Relaxed crystal structures

Cr3Te2Se2 (C2/m), relaxed in r2SCAN:
{"group": "C2/m", "cell": {"a": 13.783, "b": 3.882, "c": 6.667, "beta": 116.27}, "sites": [["Cr", "2a", 0, 0, 0], ["Cr", "4i", 0.2615, 0, 0.2287], ["Te", "4i", 0.3694, 0, 0.6985], ["Se", "4i", 0.1311, 0, 0.8171]]}

Cr3TeSe3 (P63/m), relaxed in r2SCAN:
{"group": "P6_3/m", "cell": {"a": 10.059, "c": 3.89}, "sites": [["Cr", "6h", 0.4719, 0.127, 0.25], ["Se", "6h", 0.364, 0.3205, 0.25], ["Te", "2c", "1/3", "2/3", 0.25]]}

BaCr5Te2Se6 (C2/m), relaxed in r2SCAN:
{"group": "C2/m", "cell": {"a": 19.133, "b": 3.877, "c": 9.11, "beta": 107.78}, "sites": [["Ba", "2a", 0, 0, 0], ["Cr", "2d", 0, 0.5, 0.5], ["Cr", "4i", 0.1496, 0, 0.469], ["Cr", "4i", 0.7976, 0, 0.154], ["Te", "4i", 0.2607, 0, 0.338], ["Se", "4i", 0.3359, 0, 1.0127], ["Se", "4i", 0.9261, 0, 0.3465], ["Se", "4i", 0.5755, 0, 0.312]]}

KCr6Te8 (P-3), relaxed in r2SCAN:
{"group": "P-3", "cell": {"a": 10.605, "c": 4.106}, "sites": [["K", "1a", 0, 0, 0], ["Cr", "6g", 0.4851, 0.138, 0.249], ["Te", "6g", 0.3509, 0.3129, 0.252], ["Te", "2d", "1/3", "2/3", 0.2506]]}

CsCr6Te8 (P-3), relaxed in r2SCAN:
{"group": "P-3", "cell": {"a": 10.755, "c": 4.094}, "sites": [["Cs", "1a", 0, 0, 0], ["Cr", "6g", 0.4854, 0.1394, 0.2483], ["Te", "6g", 0.3583, 0.3191, 0.2536], ["Te", "2d", "1/3", "2/3", 0.2506]]}

CsCr6Te8 (P-3), relaxed in PBEsol:
{"group": "P-3", "cell": {"a": 10.282, "c": 3.911}, "sites": [["Cs", "1a", 0, 0, 0], ["Cr", "6g", 0.4926, 0.1342, 0.2433], ["Te", "6g", 0.3492, 0.3067, 0.2586], ["Te", "2d", "1/3", "2/3", 0.2544]]}

CrRhTe2 (P-3m1), relaxed in r2SCAN:
{"group": "P-3m1", "cell": {"a": 4.118, "c": 5.849}, "sites": [["Cr", "1a", 0, 0, 0], ["Rh", "1b", 0, 0, 0.5], ["Te", "2d", "1/3", "2/3", 0.2682]]}

Cr3Te4 (C2/m), relaxed in r2SCAN:
{"group": "C2/m", "cell": {"a": 14.525, "b": 4, "c": 6.977, "beta": 119.99}, "sites": [["Cr", "2a", 0, 0, 0], ["Cr", "4i", 0.2593, 0, 0.241], ["Te", "4i", 0.3666, 0, 0.7074], ["Te", "4i", 0.1224, 0, 0.7918]]}

Cr5Te6 (R-3), relaxed in r2SCAN:
{"group": "R-3", "cell": {"a": 7.024, "c": 19.073}, "sites": [["Cr", "3a", 0, 0, 0], ["Cr", "6c", 0, 0, 0.1665], ["Cr", "6c", 0, 0, 0.3382], ["Te", "18f", 0.3295, 0.0029, 0.252]]}
